Relaxed surfaces of Ti3Re2Tl (P4/mmm)

Miller indices refer to the conventional cell with roughly a = 3.2 Å, c = 9.7 Å. A slab's termination, or an adsorbate's site, needn't be the most stable one. Unless it was free, the lattice is the bulk crystal's, which may come from another functional.

A (001) slab (2 Re, 3 Ti and 1 Tl atoms), relaxed in RPBE with the first 3 atoms held:
6
Lattice="3.2266 0 0 0 3.2266 0 0 0 22.6025" pbc="T T F"
Ti 0 0 6.11
Re 1.613 1.613 7.444
Ti 0 0 9.054
Re 1.613 1.613 10.637
Ti 0 0 12.02
Tl 1.613 1.613 14.138

A (001) slab with Cl added as an adsorbate (1 Cl, 8 Re, 12 Ti and 4 Tl atoms), relaxed in RPBE with the first 12 atoms held:
25
Lattice="6.4532 0 0 0 6.4532 0 0 0 22.6025" pbc="T T F"
Tl 1.613 1.613 5.979
Tl 4.84 1.613 5.979
Tl 1.613 4.84 5.979
Tl 4.84 4.84 5.979
Ti 0 0 8.095
Ti 3.227 0 8.095
Ti 0 3.227 8.095
Ti 3.227 3.227 8.095
Re 1.613 1.613 9.471
Re 4.84 1.613 9.471
Re 1.613 4.84 9.471
Re 4.84 4.84 9.471
Ti 3.241 3.227 11.046
Ti 6.439 3.227 11.046
Ti 3.241 0 11.081
Ti 6.439 0 11.081
Re 1.613 1.609 12.634
Re 1.613 4.844 12.634
Re 4.84 1.606 12.686
Re 4.84 4.848 12.686
Ti 3.241 3.227 13.966
Ti 6.439 3.227 13.966
Ti 0.106 0 14.113
Ti 3.121 0 14.113
Cl 1.613 0 16.169

A (001) slab with Cl added as an adsorbate (1 Cl, 8 Re, 12 Ti and 4 Tl atoms), relaxed in RPBE with the first 12 atoms held:
25
Lattice="6.4532 0 0 0 6.4532 0 0 0 22.6025" pbc="T T F"
Tl 1.613 1.613 5.979
Tl 4.84 1.613 5.979
Tl 1.613 4.84 5.979
Tl 4.84 4.84 5.979
Ti 0 0 8.095
Ti 3.227 0 8.095
Ti 0 3.227 8.095
Ti 3.227 3.227 8.095
Re 1.613 1.613 9.471
Re 4.84 1.613 9.471
Re 1.613 4.84 9.471
Re 4.84 4.84 9.471
Ti 3.227 3.227 11.046
Ti 0.001 0.001 11.085
Ti 6.452 3.226 11.063
Ti 3.226 6.452 11.063
Re 1.613 1.613 12.664
Re 4.84 1.612 12.663
Re 1.612 4.84 12.663
Re 4.841 4.841 12.661
Ti 3.227 3.227 13.966
Ti 6.451 3.227 14.014
Ti 3.227 6.451 14.014
Ti 6.451 6.451 14.144
Cl 6.434 6.434 16.457

A (001) slab with OH added as an adsorbate (1 H, 1 O, 8 Re, 12 Ti and 4 Tl atoms), relaxed in RPBE with the first 12 atoms held:
26
Lattice="6.4532 0 0 0 6.4532 0 0 0 22.6025" pbc="T T F"
Tl 1.613 1.613 5.979
Tl 4.84 1.613 5.979
Tl 1.613 4.84 5.979
Tl 4.84 4.84 5.979
Ti 0 0 8.095
Ti 3.227 0 8.095
Ti 0 3.227 8.095
Ti 3.227 3.227 8.095
Re 1.613 1.613 9.471
Re 4.84 1.613 9.471
Re 1.613 4.84 9.471
Re 4.84 4.84 9.471
Ti 3.245 3.227 11.043
Ti 6.435 3.227 11.043
Ti 3.243 0.003 11.087
Ti 6.437 0.003 11.087
Re 1.613 1.616 12.626
Re 1.613 4.848 12.622
Re 4.84 1.597 12.691
Re 4.84 4.851 12.683
Ti 3.253 3.226 13.951
Ti 6.427 3.226 13.951
Ti 0.159 6.436 14.143
Ti 3.067 6.436 14.143
O 1.613 6.391 15.673
H 1.613 0.75 16.213

A (001) slab with OH added as an adsorbate (1 H, 1 O, 8 Re, 12 Ti and 4 Tl atoms), relaxed in RPBE with the first 12 atoms held:
26
Lattice="6.4532 0 0 0 6.4532 0 0 0 22.6025" pbc="T T F"
Tl 1.613 1.613 5.979
Tl 4.84 1.613 5.979
Tl 1.613 4.84 5.979
Tl 4.84 4.84 5.979
Ti 0 0 8.095
Ti 3.227 0 8.095
Ti 0 3.227 8.095
Ti 3.227 3.227 8.095
Re 1.613 1.613 9.471
Re 4.84 1.613 9.471
Re 1.613 4.84 9.471
Re 4.84 4.84 9.471
Ti 3.225 3.225 11.042
Ti 0.001 0.001 11.093
Ti 3.227 0 11.062
Ti 0 3.227 11.062
Re 1.611 1.612 12.668
Re 4.841 1.617 12.661
Re 1.617 4.842 12.661
Re 4.842 4.843 12.659
Ti 3.239 0.002 14
Ti 0.001 3.24 14
Ti 3.232 3.232 13.955
Ti 0.013 0.014 14.202
O 6.431 6.436 16.074
H 0.372 0.385 16.858
